Relaxed surfaces of SmPN2 (Pmmn)

Miller indices refer to the conventional cell with roughly a = 3.7 Å, b = 5.8 Å, c = 6.2 Å. A slab's termination, or an adsorbate's site, needn't be the most stable one. Unless it was free, the lattice is the bulk crystal's, which may come from another functional.

A (001) slab (12 N, 6 P and 6 Sm atoms), relaxed in r2SCAN:
24
Lattice="3.7083 0 0 0 5.7833 0 0 0 32.1021" pbc="T T F"
P 0.927 1.446 7.708
N 0.927 0.113 8.615
N 0.927 2.779 8.615
Sm 2.781 4.337 8.97
Sm 0.927 1.446 10.765
N 2.781 3.016 11.094
N 2.781 5.659 11.094
P 2.781 4.337 11.987
P 0.927 1.446 13.926
N 0.927 0.119 14.811
N 0.927 2.772 14.811
Sm 2.781 4.337 15.118
Sm 0.927 1.446 16.985
N 2.781 3.011 17.291
N 2.781 5.664 17.291
P 2.781 4.337 18.176
P 0.927 1.446 20.115
N 0.927 0.124 21.008
N 0.927 2.768 21.008
Sm 2.781 4.337 21.337
Sm 0.927 1.446 23.132
N 2.781 3.005 23.487
N 2.781 5.67 23.487
P 2.781 4.337 24.394
